Relaxed structures from a DFT study of one triplet O2 molecule in hydrogenated amorphous silicon carbonitride (SiCN:H) with 39% H (modelled as Si36N22C28H54)

They can include metastable forms, forms that only their symmetry keeps from distorting, and reference structures, such as a clean host or a free molecule. Many lattices were held, and may come from another functional. Learned potentials proposed many of the starting structures, and made any amorphous part.

A cell of the film with one added O2 (28 C, 54 H, 22 N, 2 O and 36 Si atoms, net moment 2 μB), relaxed in r2SCAN+rVV10:
142
Lattice="11.5693 0.2679 -0.4327 0.2692 11.4984 0.0281 -0.4302 0.0328 11.6362" pbc="T T T"
C 7.863 11.098 0.098
Si 8.807 1.014 0.298
H 8.251 3.421 0.252
C 5.373 6.923 0.323
N 4.952 3.016 0.379
H 0.387 3.491 0.552
H 0.504 5.388 0.623
O 9.198 6.43 0.55
H 11.411 8.485 0.708
H 3.553 9.77 0.69
C 0.174 2.446 0.763
Si 3.406 3.706 0.934
C 8.004 2.623 0.971
H 11.009 2.736 1.134
Si 3.669 6.818 1.066
H 6.137 6.849 1.103
C 0.724 8.868 1.112
H 4.774 10.849 1.064
C 5.042 0.284 1.225
Si 1.756 1.538 1.176
Si 0.342 10.698 1.18
C 10.16 0.32 1.538
Si 6.267 3.108 1.543
Si 6.969 11.052 1.801
N 1.776 11.448 1.83
H 10.701 1.215 1.876
H 8.578 2.885 1.879
H 6.426 4.54 1.921
C 3.353 5.224 1.951
C 2.894 2.433 2.259
H 4.054 8.942 2.297
H 11.554 6.886 2.405
H 4.27 5.073 2.55
C 3.459 8.04 2.482
Si 4.302 1.272 2.593
Si 1.645 8.456 2.696
N 6.267 9.803 2.838
N 7.779 0.387 2.949
N 5.71 2.237 2.964
H 6.862 9.018 3.108
Si 9.675 11.283 3.213
H 9.622 9.794 3.282
Si 2.106 5.489 3.418
C 0.9 6.902 3.367
Si 2.106 11.339 3.51
H 5.621 6.76 3.658
N 1.449 9.783 3.807
Si 2.075 2.664 3.897
N 1.129 4.115 3.899
C 3.909 11.593 3.926
Si 6.864 1.448 3.983
Si 4.287 7.326 4.032
N 1.028 1.268 4.126
Si 5.33 10.387 4.235
H 7.314 3.624 4.256
H 0.625 7.032 4.423
N 7.716 2.771 4.644
N 3.326 5.92 4.641
H 10.754 5.723 4.674
H 1.161 9.499 4.731
N 10.529 11.729 4.78
Si 11.364 1.585 4.89
N 10.488 3.089 4.906
H 5.436 4.416 4.968
C 5.901 0.386 5.155
Si -0.03 4.219 5.237
C 4.735 8.807 5.163
H 9.54 8.639 5.251
C 3.216 2.778 5.433
Si 4.152 1.069 5.457
Si 4.052 4.538 5.493
H 8.564 5.589 5.523
Si 8.946 3.134 5.781
H 3.856 9.103 5.755
H 5.499 8.468 5.88
H 8.339 9.761 5.911
H 6.502 0.225 6.057
C 9.33 9.322 6.08
H 1.527 10.142 6.221
Si 10.652 10.632 6.22
H 0.791 8.519 6.308
C 8.646 4.882 6.356
N 0.928 4.212 6.683
N 0.728 1.447 6.791
H 1.485 5.059 6.812
C 0.789 9.525 6.755
N 3.805 0.29 6.946
Si 1.895 2.779 6.866
H 7.697 4.91 6.907
H 9.435 5.24 7.027
H 9.287 8.728 7
H 4.501 10.862 7.005
N 8.52 2.103 7.169
N 4.059 4.943 7.173
H 7.558 2.444 7.313
H 4.172 5.916 7.438
C 10.626 11.504 7.908
H 5.488 2.901 7.959
H 7.178 11.003 7.952
Si 0.325 0.842 8.345
H 2.884 8.649 8.302
Si 8.803 0.926 8.411
Si 4.311 3.729 8.378
Si 1.664 9.507 8.403
Si 3.289 0.782 8.496
C 2.807 2.618 8.479
H 0.671 6.02 8.727
N 7.749 11.332 8.727
H 11.158 5.006 8.864
C 2.046 11.267 8.889
H 9.276 8.606 9.195
H 5.57 1.117 9.32
H 10.837 6.714 9.271
Si 10.903 10.356 9.433
N 0.18 2.17 9.523
C 0.051 5.693 9.568
H 4.647 4.397 9.65
N 0.615 8.887 9.671
C 4.663 0.705 9.77
H 6.656 9.275 9.851
Si 1.776 2.697 10.049
C 9.403 9.37 9.978
H 5.161 11.145 9.996
H 8.509 2.66 10.077
Si 7.77 10.234 10.11
C 8.988 1.673 10.169
Si 10.789 1.835 10.435
H 3.574 9.464 10.637
Si 1.903 11.268 10.719
H 9.667 8.823 10.889
N 1.996 4.074 11.113
Si 1.044 5.531 11.122
O 8.594 5.92 11.103
C 0.04 11.291 11.084
H 5.105 6.143 11.241
Si 1.365 8.52 11.232
C 2.305 1.38 11.253
C 2.752 9.73 11.312
H 6.607 11.682 11.26
Si 4.141 1.399 11.432
N 2.005 6.932 11.437
H 5.088 7.907 11.436

A cell of the film with one added O2 (28 C, 54 H, 22 N, 2 O and 36 Si atoms, net moment 2 μB), relaxed in r2SCAN+rVV10:
142
Lattice="11.5693 0.2679 -0.4327 0.2692 11.4984 0.0281 -0.4302 0.0328 11.6362" pbc="T T T"
C 7.865 11.1 0.099
Si 8.809 1.015 0.3
H 8.268 3.426 0.272
C 5.366 6.92 0.309
N 4.952 3.02 0.379
H 0.387 3.493 0.555
H 0.482 5.394 0.597
H 11.411 8.49 0.705
H 3.555 9.772 0.689
C 0.176 2.447 0.765
Si 3.406 3.708 0.934
C 8.007 2.623 0.978
H 11.01 2.737 1.136
Si 3.667 6.819 1.064
H 6.14 6.838 1.08
C 0.725 8.872 1.111
H 4.775 10.852 1.063
C 5.043 0.287 1.225
Si 1.757 1.54 1.177
Si 0.342 10.701 1.181
C 10.161 0.321 1.54
Si 6.268 3.111 1.543
Si 6.97 11.054 1.801
N 1.777 11.45 1.83
H 10.702 1.217 1.877
H 8.572 2.871 1.895
H 6.426 4.543 1.919
C 3.352 5.226 1.951
C 2.895 2.435 2.259
H 4.054 8.944 2.295
H 11.554 6.886 2.396
H 4.269 5.076 2.549
C 3.459 8.041 2.48
Si 4.303 1.274 2.593
Si 1.645 8.458 2.694
N 6.267 9.805 2.837
N 7.78 0.389 2.951
N 5.711 2.24 2.964
H 6.858 9.015 3.102
Si 9.675 11.285 3.214
H 9.623 9.797 3.284
Si 2.105 5.49 3.417
C 0.898 6.903 3.362
Si 2.107 11.341 3.51
H 5.62 6.761 3.656
N 1.451 9.784 3.807
Si 2.076 2.666 3.897
N 1.128 4.117 3.897
C 3.91 11.595 3.927
Si 6.864 1.451 3.984
Si 4.286 7.327 4.03
N 1.028 1.27 4.127
Si 5.331 10.388 4.235
H 7.31 3.627 4.261
H 0.619 7.033 4.418
N 7.715 2.774 4.647
N 3.325 5.922 4.64
H 10.753 5.724 4.671
H 1.166 9.499 4.731
N 10.53 11.732 4.781
Si 11.365 1.588 4.891
N 10.488 3.091 4.905
H 5.436 4.42 4.969
C 5.901 0.388 5.155
Si -0.03 4.22 5.234
H 9.537 8.646 5.247
C 4.735 8.808 5.162
C 3.216 2.78 5.433
Si 4.153 1.072 5.457
Si 4.051 4.541 5.493
H 8.558 5.596 5.526
Si 8.947 3.138 5.782
H 3.857 9.104 5.755
H 5.5 8.468 5.879
H 8.339 9.76 5.926
H 6.504 0.229 6.057
C 9.332 9.322 6.083
H 1.527 10.146 6.221
Si 10.653 10.635 6.221
H 0.793 8.523 6.309
C 8.647 4.887 6.357
N 0.928 4.215 6.681
N 0.728 1.451 6.791
H 1.486 5.062 6.807
C 0.791 9.528 6.755
N 3.807 0.295 6.948
Si 1.896 2.782 6.867
H 7.704 4.914 6.918
H 9.442 5.245 7.021
H 9.3 8.722 6.998
H 4.507 10.869 7.009
N 8.523 2.11 7.173
N 4.055 4.949 7.172
H 7.565 2.459 7.324
H 4.158 5.924 7.433
C 10.626 11.507 7.909
H 5.496 2.924 7.986
H 7.179 11.007 7.953
Si 0.325 0.845 8.346
H 2.886 8.653 8.303
Si 8.804 0.93 8.412
Si 4.306 3.744 8.386
Si 1.665 9.511 8.403
Si 3.29 0.788 8.496
C 2.807 2.623 8.48
H 0.704 6.023 8.711
N 7.75 11.336 8.728
H 11.178 5.014 8.833
C 2.047 11.271 8.889
H 10.861 6.724 9.237
H 9.271 8.619 9.177
H 5.571 1.122 9.321
Si 10.903 10.358 9.433
N 0.18 2.172 9.524
C 0.072 5.699 9.543
H 4.622 4.424 9.657
N 0.617 8.891 9.67
C 4.665 0.71 9.77
O 7.716 5.321 9.919
H 6.655 9.278 9.85
Si 1.776 2.699 10.05
C 9.402 9.37 9.972
H 5.162 11.149 9.995
H 8.506 2.661 10.079
Si 7.771 10.236 10.11
C 8.988 1.675 10.171
Si 10.789 1.838 10.437
H 3.575 9.467 10.636
O 8.445 5.947 10.68
Si 1.903 11.271 10.719
H 9.663 8.805 10.873
N 1.993 4.077 11.114
Si 1.041 5.535 11.112
C 0.04 11.294 11.084
H 5.083 6.141 11.223
Si 1.365 8.523 11.231
C 2.306 1.383 11.254
C 2.753 9.732 11.311
H 6.609 11.684 11.26
Si 4.143 1.403 11.432
N 2.001 6.934 11.438
H 5.08 7.904 11.423

A cell of the film with one added O2 (28 C, 54 H, 22 N, 2 O and 36 Si atoms, net moment 2 μB), relaxed in r2SCAN+rVV10:
142
Lattice="11.5693 0.2679 -0.4327 0.2692 11.4984 0.0281 -0.4302 0.0328 11.6362" pbc="T T T"
H 5.518 7.885 -0.178
C 7.864 11.099 0.1
Si 8.807 1.017 0.299
H 8.262 3.432 0.268
C 5.363 6.924 0.323
N 4.95 3.017 0.379
H 0.443 5.394 0.52
H 0.391 3.491 0.551
H 11.405 8.489 0.709
H 3.552 9.771 0.692
C 0.176 2.447 0.764
Si 3.403 3.706 0.933
C 8.005 2.627 0.976
H 11.011 2.739 1.134
Si 3.661 6.816 1.068
H 6.125 6.826 1.103
C 0.72 8.871 1.114
H 4.775 10.848 1.062
C 5.042 0.283 1.225
Si 1.756 1.536 1.177
Si 0.339 10.701 1.181
C 10.159 0.323 1.54
Si 6.265 3.11 1.545
O 8.98 6.992 1.576
Si 6.969 11.051 1.802
N 1.775 11.447 1.831
H 10.7 1.218 1.878
H 8.572 2.877 1.891
H 6.421 4.541 1.926
C 3.349 5.222 1.952
C 2.894 2.432 2.259
H 4.051 8.941 2.296
H 11.564 6.876 2.378
H 4.266 5.072 2.55
C 3.455 8.039 2.483
Si 4.301 1.27 2.593
O 8.567 7 2.73
Si 1.642 8.456 2.697
N 6.267 9.801 2.837
N 7.778 0.387 2.951
N 5.708 2.237 2.964
H 6.861 9.014 3.105
Si 9.674 11.283 3.213
H 9.622 9.794 3.279
Si 2.105 5.487 3.419
C 0.897 6.897 3.359
Si 2.105 11.337 3.51
H 5.617 6.757 3.653
N 1.447 9.781 3.809
Si 2.074 2.662 3.896
N 1.127 4.112 3.896
C 3.908 11.59 3.926
Si 6.862 1.448 3.984
Si 4.285 7.324 4.031
N 1.027 1.266 4.127
Si 5.331 10.384 4.234
H 7.304 3.626 4.263
H 0.601 7.023 4.41
N 7.711 2.772 4.645
N 3.323 5.918 4.642
H 10.75 5.719 4.668
H 1.161 9.497 4.734
N 10.529 11.726 4.78
Si 11.363 1.582 4.889
N 10.486 3.084 4.902
H 5.434 4.416 4.968
C 5.899 0.385 5.155
Si -0.033 4.214 5.232
H 9.54 8.639 5.244
C 4.736 8.804 5.162
C 3.215 2.776 5.431
Si 4.151 1.067 5.457
Si 4.05 4.537 5.493
H 8.563 5.59 5.529
Si 8.945 3.132 5.779
H 3.858 9.1 5.756
H 5.501 8.464 5.878
H 8.338 9.759 5.908
H 6.501 0.224 6.058
C 9.329 9.319 6.076
H 1.526 10.131 6.221
Si 10.651 10.63 6.221
H 0.787 8.511 6.319
C 8.651 4.88 6.359
N 0.923 4.205 6.678
N 0.725 1.444 6.79
H 1.471 5.055 6.82
C 0.787 9.519 6.758
N 3.804 0.29 6.947
Si 1.894 2.775 6.864
H 7.711 4.91 6.923
H 9.45 5.232 7.021
H 9.286 8.722 6.993
H 4.502 10.863 7.007
N 8.518 2.099 7.166
N 4.057 4.942 7.173
H 7.555 2.439 7.308
H 4.166 5.916 7.437
C 10.624 11.502 7.909
H 5.487 2.903 7.963
H 7.174 11.006 7.955
Si 0.323 0.84 8.346
H 2.884 8.652 8.305
Si 8.802 0.925 8.412
Si 4.308 3.729 8.379
Si 1.662 9.508 8.406
Si 3.288 0.782 8.496
C 2.804 2.617 8.478
H 11.319 5.028 8.681
H 0.819 6.113 8.694
N 7.748 11.332 8.729
C 2.045 11.267 8.89
H 10.902 6.701 9.145
H 9.269 8.622 9.171
H 5.57 1.117 9.321
Si 10.901 10.357 9.435
N 0.179 2.17 9.523
C 0.152 5.716 9.466
H 4.64 4.399 9.651
N 0.614 8.89 9.674
C 4.662 0.706 9.77
H 6.652 9.277 9.856
Si 1.776 2.695 10.048
C 9.4 9.367 9.972
H 5.16 11.145 9.996
H 8.506 2.66 10.078
Si 7.769 10.233 10.111
C 8.987 1.674 10.17
Si 10.788 1.837 10.436
H 3.57 9.461 10.639
Si 1.901 11.268 10.72
H 9.661 8.798 10.87
N 1.996 4.075 11.11
Si 1.047 5.535 11.077
C 0.038 11.293 11.085
H 5.088 6.158 11.225
Si 1.361 8.522 11.236
C 2.304 1.38 11.254
C 2.75 9.729 11.315
H 6.607 11.681 11.261
Si 4.141 1.4 11.432
N 1.997 6.932 11.441

A cell of the film with one added O2 (28 C, 54 H, 22 N, 2 O and 36 Si atoms, net moment 2 μB), relaxed in r2SCAN+rVV10:
142
Lattice="11.5693 0.2679 -0.4327 0.2692 11.4984 0.0281 -0.4302 0.0328 11.6362" pbc="T T T"
C 7.866 11.1 0.092
Si 8.809 1.015 0.292
H 8.266 3.429 0.262
C 5.37 6.921 0.312
N 4.952 3.013 0.372
H 0.389 3.49 0.548
H 0.49 5.388 0.601
H 11.412 8.485 0.706
H 3.553 9.768 0.685
C 0.177 2.445 0.759
Si 3.407 3.704 0.928
C 8.006 2.623 0.968
H 11.011 2.735 1.129
Si 3.669 6.816 1.06
H 6.138 6.846 1.09
C 0.725 8.868 1.109
H 4.775 10.847 1.06
C 5.043 0.282 1.22
Si 1.758 1.536 1.172
Si 0.343 10.698 1.176
O 9.164 6.029 1.304
C 10.162 0.321 1.533
Si 6.267 3.107 1.536
Si 6.971 11.051 1.794
N 1.778 11.447 1.826
H 10.704 1.216 1.871
H 8.573 2.871 1.884
H 6.416 4.539 1.913
C 3.355 5.222 1.946
C 2.896 2.432 2.254
H 4.061 8.939 2.289
O 9.092 5.567 2.437
H 11.564 6.888 2.401
H 4.273 5.072 2.542
C 3.464 8.038 2.476
Si 4.304 1.27 2.588
Si 1.651 8.457 2.692
N 6.271 9.801 2.831
N 7.781 0.387 2.943
N 5.712 2.236 2.958
H 6.864 9.013 3.098
Si 9.677 11.284 3.207
H 9.626 9.795 3.277
Si 2.112 5.488 3.415
C 0.908 6.903 3.365
Si 2.109 11.339 3.505
H 5.628 6.759 3.648
N 1.454 9.783 3.804
Si 2.078 2.664 3.893
N 1.132 4.116 3.896
C 3.912 11.591 3.922
Si 6.867 1.448 3.977
Si 4.293 7.323 4.025
N 1.03 1.268 4.121
H 7.328 3.624 4.237
Si 5.335 10.385 4.229
H 0.632 7.033 4.421
N 7.721 2.771 4.635
N 3.334 5.917 4.636
H 10.771 5.732 4.689
H 1.171 9.496 4.728
N 10.53 11.732 4.775
Si 11.367 1.587 4.885
N 10.493 3.093 4.901
H 5.443 4.412 4.964
C 5.904 0.385 5.149
Si -0.022 4.221 5.238
H 9.538 8.643 5.242
C 4.742 8.804 5.156
C 3.22 2.775 5.428
Si 4.156 1.067 5.452
Si 4.059 4.535 5.489
H 8.564 5.591 5.508
H 3.863 9.098 5.75
Si 8.95 3.137 5.773
H 5.507 8.465 5.873
H 8.338 9.763 5.907
H 6.507 0.224 6.051
C 9.329 9.324 6.073
H 1.526 10.141 6.217
Si 10.652 10.634 6.214
C 8.65 4.887 6.343
H 0.789 8.519 6.303
N 0.936 4.209 6.683
N 0.73 1.446 6.785
H 1.492 5.056 6.816
C 0.788 9.524 6.75
N 3.808 0.288 6.941
Si 1.901 2.775 6.862
H 7.705 4.918 6.901
H 9.444 5.247 7.008
H 9.289 8.727 6.991
H 4.503 10.859 7
N 8.524 2.11 7.164
N 4.065 4.939 7.168
H 7.564 2.455 7.312
H 4.176 5.912 7.434
H 7.177 11.011 7.947
C 10.626 11.504 7.903
H 5.493 2.898 7.959
Si 0.326 0.84 8.34
H 2.882 8.646 8.297
Si 8.805 0.929 8.405
Si 4.314 3.726 8.375
Si 1.663 9.505 8.399
Si 3.291 0.778 8.491
C 2.811 2.614 8.475
H 0.686 6.051 8.719
N 7.75 11.337 8.721
H 11.196 5.002 8.821
C 2.046 11.265 8.884
H 9.27 8.618 9.172
H 5.571 1.111 9.316
H 10.834 6.695 9.256
Si 10.902 10.355 9.428
N 0.182 2.168 9.518
C 0.065 5.695 9.547
H 4.647 4.396 9.647
N 0.614 8.886 9.667
C 4.664 0.7 9.766
H 6.652 9.282 9.842
Si 1.779 2.695 10.044
C 9.399 9.369 9.966
H 5.162 11.139 9.993
H 8.511 2.662 10.073
Si 7.769 10.237 10.102
C 8.99 1.675 10.164
Si 10.791 1.835 10.431
H 3.573 9.461 10.631
Si 1.903 11.266 10.714
H 9.659 8.807 10.87
N 1.996 4.073 11.108
Si 1.044 5.53 11.11
C 0.04 11.29 11.079
C 2.305 1.378 11.249
H 5.1 6.142 11.229
Si 1.364 8.519 11.228
C 2.752 9.728 11.307
H 6.609 11.685 11.255
Si 4.142 1.396 11.427
N 2.003 6.931 11.433
H 5.084 7.905 11.425

A cell of the film with one added O2 (28 C, 54 H, 22 N, 2 O and 36 Si atoms, net moment 2 μB), relaxed in r2SCAN+rVV10:
142
Lattice="11.5693 0.2679 -0.4327 0.2692 11.4984 0.0281 -0.4302 0.0328 11.6362" pbc="T T T"
C 7.878 11.109 0.065
H 8.272 3.438 0.231
Si 8.82 1.024 0.265
N 4.961 3.018 0.342
C 5.371 6.916 0.268
H 0.399 3.49 0.514
H 0.482 5.391 0.54
C 0.186 2.445 0.726
H 11.417 8.489 0.669
H 3.563 9.769 0.652
C 8.017 2.633 0.939
Si 3.414 3.706 0.896
Si 3.674 6.816 1.026
H 6.146 6.866 1.041
H 4.784 10.85 1.026
Si 1.767 1.537 1.139
H 11.021 2.737 1.096
C 0.731 8.87 1.075
Si 0.35 10.701 1.144
C 5.052 0.285 1.187
C 10.171 0.325 1.504
Si 6.276 3.112 1.508
H 10.716 1.218 1.844
Si 6.979 11.055 1.764
N 1.787 11.447 1.792
H 8.583 2.886 1.854
H 6.428 4.543 1.889
C 3.359 5.224 1.912
C 2.904 2.433 2.221
H 4.063 8.941 2.257
H 11.562 6.887 2.369
C 3.467 8.039 2.442
H 4.276 5.074 2.51
Si 4.311 1.272 2.555
Si 1.654 8.456 2.658
N 6.277 9.803 2.798
N 7.789 0.388 2.913
N 5.719 2.237 2.927
H 6.871 9.017 3.066
H 9.632 9.796 3.241
Si 9.685 11.284 3.176
C 0.909 6.902 3.329
Si 2.114 5.488 3.38
Si 2.117 11.339 3.472
H 5.63 6.76 3.619
N 1.46 9.783 3.77
Si 6.873 1.447 3.946
Si 2.085 2.663 3.859
N 1.138 4.115 3.861
C 3.919 11.593 3.888
Si 4.295 7.325 3.992
N 1.038 1.267 4.089
H 7.317 3.622 4.224
Si 5.34 10.386 4.196
H 0.635 7.033 4.386
N 7.725 2.769 4.606
H 10.761 5.722 4.636
N 3.335 5.919 4.601
H 1.176 9.498 4.695
N 10.54 11.728 4.743
Si 11.375 1.583 4.852
N 10.499 3.086 4.865
H 5.447 4.42 4.943
C 5.91 0.385 5.117
C 4.742 8.807 5.122
Si -0.021 4.217 5.197
H 9.554 8.652 5.19
Si 4.162 1.068 5.42
C 3.225 2.777 5.395
Si 4.058 4.539 5.458
H 8.545 5.586 5.472
Si 8.958 3.133 5.739
H 3.863 9.104 5.714
H 5.506 8.469 5.838
H 8.354 9.725 5.929
H 6.513 0.224 6.019
C 9.36 9.306 6.046
H 1.544 10.144 6.186
Si 10.666 10.631 6.182
C 8.64 4.881 6.306
H 0.806 8.522 6.271
N 0.935 4.209 6.644
C 0.805 9.527 6.717
N 0.738 1.446 6.753
Si 1.905 2.778 6.829
H 1.487 5.058 6.78
N 3.816 0.291 6.91
H 7.689 4.887 6.852
H 9.367 8.683 6.947
H 9.417 5.259 6.981
H 4.517 10.866 6.971
N 8.533 2.106 7.131
N 4.054 4.947 7.137
H 7.568 2.44 7.269
H 4.145 5.923 7.401
O 6.982 7.439 7.762
H 5.5 2.922 7.934
H 7.197 10.997 7.915
C 10.635 11.503 7.871
Si 0.335 0.84 8.308
Si 4.313 3.739 8.346
H 2.895 8.648 8.271
Si 8.815 0.929 8.374
C 2.816 2.618 8.442
Si 1.675 9.507 8.368
Si 3.299 0.783 8.459
O 6.466 6.706 8.598
H 11.245 5.007 8.74
H 0.73 6.074 8.674
N 7.758 11.339 8.691
C 2.057 11.267 8.853
H 9.267 8.63 9.124
H 10.856 6.69 9.188
H 5.58 1.122 9.282
Si 10.91 10.356 9.396
N 0.19 2.168 9.486
C 0.098 5.7 9.485
H 4.635 4.413 9.619
N 0.623 8.888 9.633
C 4.674 0.708 9.733
H 6.65 9.303 9.838
C 9.404 9.369 9.93
Si 1.786 2.696 10.011
H 8.522 2.666 10.04
H 5.174 11.148 9.957
C 8.999 1.677 10.132
Si 7.779 10.245 10.078
Si 10.8 1.835 10.398
H 3.582 9.463 10.598
Si 1.912 11.268 10.683
H 9.666 8.792 10.823
C 0.048 11.291 11.046
N 2.004 4.074 11.075
Si 1.052 5.532 11.064
H 6.352 0.192 11.197
C 2.315 1.38 11.216
H 5.098 6.12 11.205
Si 1.372 8.521 11.195
C 2.761 9.729 11.275
Si 4.152 1.401 11.394
N 2.007 6.932 11.4
H 5.074 7.887 11.354

A cell of the film with one added O2 (28 C, 54 H, 22 N, 2 O and 36 Si atoms, net moment 2 μB), relaxed in r2SCAN+rVV10:
142
Lattice="11.5693 0.2679 -0.4327 0.2692 11.4984 0.0281 -0.4302 0.0328 11.6362" pbc="T T T"
Si 4.551 1.374 -0.161
H 5.495 7.883 -0.149
C 7.845 11.108 0.143
Si 8.788 1.025 0.343
H 8.242 3.441 0.312
N 4.93 3.024 0.423
C 5.349 6.931 0.371
H 0.369 3.496 0.595
H 0.437 5.403 0.594
H 11.387 8.494 0.75
H 3.53 9.779 0.737
C 0.155 2.451 0.807
C 7.985 2.635 1.019
Si 3.383 3.712 0.978
Si 3.646 6.823 1.113
H 4.756 10.855 1.105
Si 1.736 1.542 1.22
H 10.989 2.743 1.177
H 6.114 6.854 1.152
C 0.701 8.876 1.156
Si 0.32 10.706 1.224
C 5.022 0.291 1.267
C 10.139 0.328 1.583
Si 6.245 3.116 1.588
Si 6.949 11.059 1.845
H 10.681 1.222 1.922
H 8.553 2.886 1.934
N 1.756 11.453 1.874
H 6.399 4.548 1.97
C 3.329 5.228 1.996
O 8.959 6.508 1.997
C 2.873 2.437 2.302
H 4.032 8.947 2.342
H 11.543 6.883 2.421
C 3.435 8.046 2.527
Si 4.28 1.276 2.636
H 4.245 5.076 2.595
Si 1.622 8.462 2.74
N 6.247 9.809 2.88
N 7.758 0.396 2.994
N 5.687 2.243 3.008
O 8.521 6.942 3.056
H 6.84 9.019 3.143
H 9.599 9.8 3.322
Si 9.653 11.289 3.256
C 0.876 6.904 3.402
Si 2.083 5.493 3.461
Si 2.085 11.343 3.553
H 5.595 6.761 3.698
C 3.619 0.098 3.942
Si 2.054 2.668 3.939
N 1.105 4.119 3.937
N 1.426 9.788 3.852
Si 6.842 1.456 4.028
Si 4.263 7.331 4.075
N 1.006 1.272 4.169
H 7.278 3.635 4.314
Si 5.311 10.391 4.278
H 0.578 7.03 4.453
N 7.69 2.781 4.69
H 10.728 5.726 4.709
N 3.301 5.926 4.684
H 1.131 9.506 4.774
N 10.509 11.731 4.823
Si 11.342 1.588 4.932
N 10.464 3.09 4.943
H 5.411 4.424 5.016
C 5.879 0.392 5.198
C 4.72 8.809 5.206
Si -0.056 4.22 5.272
H 9.519 8.65 5.278
Si 4.13 1.074 5.5
C 3.192 2.782 5.476
Si 4.026 4.544 5.539
H 8.581 5.606 5.6
Si 8.925 3.137 5.824
H 3.846 9.105 5.806
H 5.49 8.468 5.916
H 8.318 9.759 5.962
H 6.48 0.232 6.101
C 9.312 9.321 6.118
H 1.508 10.139 6.265
Si 10.631 10.634 6.263
C 8.639 4.881 6.418
H 0.769 8.519 6.357
N 0.899 4.214 6.719
N 0.704 1.45 6.833
C 0.768 9.526 6.8
Si 1.87 2.784 6.908
H 1.45 5.063 6.856
N 3.784 0.296 6.99
H 7.687 4.913 6.961
H 9.28 8.716 7.03
H 9.427 5.209 7.106
H 4.488 10.872 7.052
N 8.497 2.1 7.208
N 4.028 4.951 7.218
H 7.532 2.435 7.346
H 4.139 5.925 7.48
H 5.463 2.913 8.001
H 7.168 10.998 7.995
C 10.604 11.506 7.953
Si 0.303 0.845 8.389
Si 4.284 3.738 8.422
H 2.862 8.652 8.35
Si 1.643 9.512 8.449
Si 3.267 0.789 8.539
Si 8.782 0.93 8.455
C 2.782 2.624 8.521
H 11.279 5.023 8.766
H 0.761 6.112 8.752
N 7.728 11.337 8.773
C 2.025 11.272 8.933
H 10.855 6.693 9.225
H 9.247 8.626 9.219
H 5.549 1.124 9.362
C 0.11 5.716 9.537
Si 10.882 10.361 9.478
N 0.157 2.175 9.566
H 4.618 4.405 9.695
N 0.596 8.894 9.717
C 4.642 0.714 9.813
H 6.632 9.285 9.902
C 9.38 9.373 10.018
H 5.139 11.153 10.039
Si 1.754 2.702 10.092
H 8.487 2.668 10.121
C 8.967 1.68 10.212
Si 7.75 10.241 10.157
Si 10.768 1.842 10.479
H 3.554 9.47 10.685
Si 1.882 11.274 10.763
H 9.642 8.805 10.916
Si 1.028 5.542 11.135
C 0.019 11.298 11.128
N 1.974 4.08 11.156
H 6.319 0.193 11.276
C 2.284 1.386 11.297
H 5.081 6.152 11.287
Si 1.344 8.528 11.279
C 2.731 9.737 11.358
N 1.983 6.939 11.485
